Relaxed structures: Pnma AlO2H(100) on P42/nmc ZrO2(100)

3 cells of AlO2H(100) on 2 of ZrO2(100), with [011] along [001]; the film is strained by +4.5% and −3.5% in the plane and −0.2% along its normal. The learned potential PET-MAD placed the film on the substrate, for up to three pairs of terminations. DFT then relaxed up to 6 Å on each side of the interface, with the rest of the substrate held and the rest of the film rigid, and the same atoms of each slab alone.

The interface (24 Al, 24 H, 92 O and 22 Zr atoms), relaxed in r2SCAN+rVV10:
162
Lattice="0 5.2012 0 -7.1917 0 0 0 0 51.84" pbc="T T F"
O -5.395 0.977 6.75
O -1.799 0.977 6.75
O -5.395 3.428 6.804
O -1.799 3.428 6.804
Zr -3.596 2.107 7.089
Zr 0 2.107 7.089
Zr -5.393 4.759 8.354
Zr -1.797 4.759 8.354
O -7.19 0.749 8.608
O -3.594 0.749 8.608
O -3.597 3.389 8.642
O -0.001 3.389 8.642
O -5.396 4.185 10.418
O -1.8 4.185 10.418
O -5.393 1.598 10.573
O -1.797 1.598 10.573
Zr -7.189 2.546 10.576
Zr -3.593 2.546 10.576
Zr -5.394 0 12.26
Zr -1.798 0 12.26
O -3.596 1.041 12.26
O 0 1.041 12.26
O -3.596 3.642 12.26
O 0 3.642 12.26
O -5.394 1.559 14.058
O -1.798 1.559 14.058
Zr -3.596 2.601 14.058
Zr 0 2.601 14.058
O -5.394 4.16 14.058
O -1.798 4.16 14.058
Zr -5.394 0 15.856
Zr -1.798 0 15.856
O -3.596 1.041 15.856
O 0 1.041 15.856
O -3.596 3.642 15.856
O 0 3.642 15.856
O -5.394 1.559 17.654
O -1.798 1.559 17.654
Zr -3.596 2.601 17.654
Zr 0 2.601 17.654
O -5.394 4.16 17.654
O -1.798 4.16 17.654
Zr -5.394 0 19.452
Zr -1.798 0 19.452
O -3.596 1.041 19.452
O 0 1.041 19.452
O -3.596 3.642 19.452
O 0 3.642 19.452
O -1.791 1.613 21.105
Zr -3.599 2.583 21.231
Zr -0.008 2.575 21.198
O -5.348 4.165 21.213
O -5.402 1.528 21.319
O -1.846 4.157 21.299
O -3.475 0.983 22.965
O -0.08 0.997 23.039
O -7.065 3.6 22.991
O -3.779 3.635 23.148
Zr -5.397 5.166 23.079
Zr -1.778 4.982 23.201
O -5.304 1.486 24.618
Zr -7.186 2.359 24.689
Zr -3.44 2.374 24.717
O -1.736 3.658 24.722
O -1.793 1.173 24.922
O -5.949 4.152 25.065
H -5.369 4.207 25.842
H -1.884 0.278 26.179
O -3.922 3.025 26.649
O -6.79 1.822 26.882
O -1.701 5.023 27.031
H -0.048 2.546 27.433
Al -0.13 0.156 27.929
Al -4.799 1.885 27.911
Al -2.497 3.58 27.917
O -5.494 0.199 28.294
O -0.664 3.571 28.445
O -3.073 1.927 28.533
O -5.485 2.798 29.305
O -3.11 4.508 29.342
O -0.668 1.019 29.407
Al -4.885 4.487 29.832
Al -2.463 0.976 29.898
Al -0.063 2.721 29.922
H -0.011 0.026 30.404
H -4.785 1.777 30.423
H -2.421 3.477 30.431
O -4.295 0.979 30.748
O -6.65 4.458 30.741
O -1.857 2.735 30.777
O -2.064 0.45 31.712
O -6.858 2.184 31.712
O -4.461 3.917 31.712
H -6.337 1.406 32.087
H -3.939 3.139 32.087
H -1.542 4.873 32.087
Al -3.875 0.448 32.558
Al -1.478 2.182 32.558
Al -6.272 3.915 32.558
O -5.666 0.418 33.096
O -3.269 2.152 33.096
O -0.872 3.885 33.096
O -0.869 1.281 34.044
O -5.663 3.015 34.044
O -3.266 4.748 34.044
Al -6.27 1.313 34.587
Al -3.873 3.047 34.587
Al -1.476 4.78 34.587
H -3.936 0.535 35.069
H -1.538 2.268 35.069
H -6.333 4.002 35.069
O -4.458 1.317 35.43
O -2.061 3.051 35.43
O -6.856 4.785 35.43
O -1.862 0.114 36.393
O -6.657 1.847 36.393
O -4.259 3.581 36.393
H -2.395 0.89 36.751
H -7.19 2.624 36.751
H -4.793 4.358 36.751
Al -0.051 0.118 37.235
Al -4.845 1.852 37.235
Al -2.448 3.586 37.235
O -5.45 0.149 37.772
O -3.053 1.883 37.772
O -0.656 3.617 37.772
O -0.658 1.019 38.721
O -5.452 2.753 38.721
O -3.055 4.486 38.721
Al -2.448 0.986 39.262
Al -0.051 2.72 39.262
Al -4.846 4.454 39.262
H -7.186 0.021 39.733
H -4.789 1.755 39.733
H -2.392 3.489 39.733
O -4.262 0.981 40.109
O -1.865 2.715 40.109
O -6.66 4.449 40.109
O -2.06 0.447 41.07
O -6.854 2.181 41.07
O -4.457 3.914 41.07
H -6.319 1.406 41.409
H -3.922 3.14 41.409
H -1.525 4.873 41.409
Al -3.861 0.441 41.937
Al -1.464 2.175 41.937
Al -6.259 3.909 41.937
O -5.651 0.406 42.439
O -3.253 2.14 42.439
O -0.856 3.873 42.439
O -0.877 1.306 43.428
O -5.672 3.04 43.428
O -3.274 4.774 43.428
Al -6.248 1.293 43.872
Al -3.851 3.027 43.872
Al -1.454 4.761 43.872
O -4.65 1.593 44.916
O -2.253 3.327 44.916
O -7.048 5.061 44.916
H -4.107 0.819 45.1
H -1.709 2.553 45.1
H -6.504 4.287 45.1

The strained slab of Pnma AlO2H(100) alone (24 Al, 24 H and 48 O atoms), relaxed in r2SCAN+rVV10:
96
Lattice="0 5.2012 0 -7.1917 0 0 0 0 32" pbc="T T F"
H -4.548 3.958 6.687
H -2.174 0.579 6.818
O -4.034 3.255 7.093
O -1.657 5.029 7.123
O -6.505 1.637 7.172
H -7.061 2.431 7.221
Al -0.07 0.152 8.17
Al -4.871 1.867 8.174
Al -2.475 3.606 8.166
O -5.449 0.129 8.616
O -3.06 1.879 8.646
O -0.655 3.599 8.621
O -0.676 1.03 9.61
O -5.47 2.765 9.605
O -3.072 4.501 9.598
Al -2.464 0.993 10.11
Al -0.066 2.728 10.115
Al -4.859 4.459 10.103
H -0.008 0.03 10.649
H -4.799 1.764 10.65
H -2.404 3.497 10.649
O -4.265 0.986 10.978
O -1.863 2.726 10.98
O -6.661 4.455 10.976
O -2.061 0.453 11.938
O -6.856 2.187 11.938
O -4.459 3.92 11.938
H -6.334 1.409 12.313
H -3.937 3.143 12.313
H -1.54 4.877 12.313
Al -3.873 0.451 12.784
Al -1.475 2.185 12.784
Al -6.27 3.918 12.784
O -5.664 0.421 13.323
O -3.267 2.155 13.323
O -0.87 3.889 13.323
O -0.866 1.284 14.271
O -5.661 3.018 14.271
O -3.264 4.752 14.271
Al -6.268 1.316 14.813
Al -3.871 3.05 14.813
Al -1.474 4.784 14.813
H -3.933 0.538 15.295
H -1.536 2.272 15.295
H -6.33 4.005 15.295
O -4.456 1.32 15.656
O -2.059 3.054 15.656
O -6.853 4.788 15.656
O -1.86 0.117 16.619
O -6.654 1.85 16.619
O -4.257 3.584 16.619
H -2.393 0.893 16.977
H -7.188 2.627 16.977
H -4.79 4.361 16.977
Al -0.049 0.122 17.461
Al -4.843 1.855 17.461
Al -2.446 3.589 17.461
O -5.448 0.152 17.998
O -3.051 1.886 17.998
O -0.654 3.62 17.998
O -0.656 1.022 18.948
O -5.45 2.756 18.948
O -3.053 4.49 18.948
Al -2.446 0.989 19.488
Al -0.049 2.723 19.488
Al -4.843 4.457 19.488
H -7.184 0.024 19.959
H -4.787 1.758 19.959
H -2.389 3.492 19.959
O -4.26 0.984 20.336
O -1.863 2.718 20.336
O -6.657 4.452 20.336
O -2.058 0.45 21.296
O -6.852 2.184 21.296
O -4.455 3.917 21.296
H -6.317 1.409 21.635
H -3.92 3.143 21.635
H -1.523 4.877 21.635
Al -3.859 0.444 22.163
Al -1.462 2.178 22.163
Al -6.256 3.912 22.163
O -5.648 0.409 22.665
O -3.251 2.143 22.665
O -0.854 3.877 22.665
O -0.875 1.309 23.654
O -5.669 3.043 23.654
O -3.272 4.777 23.654
Al -6.246 1.296 24.099
Al -3.849 3.03 24.099
Al -1.451 4.764 24.099
O -4.648 1.596 25.142
O -2.251 3.33 25.142
O -7.045 5.064 25.142
H -4.104 0.822 25.326
H -1.707 2.556 25.326
H -6.502 4.29 25.326
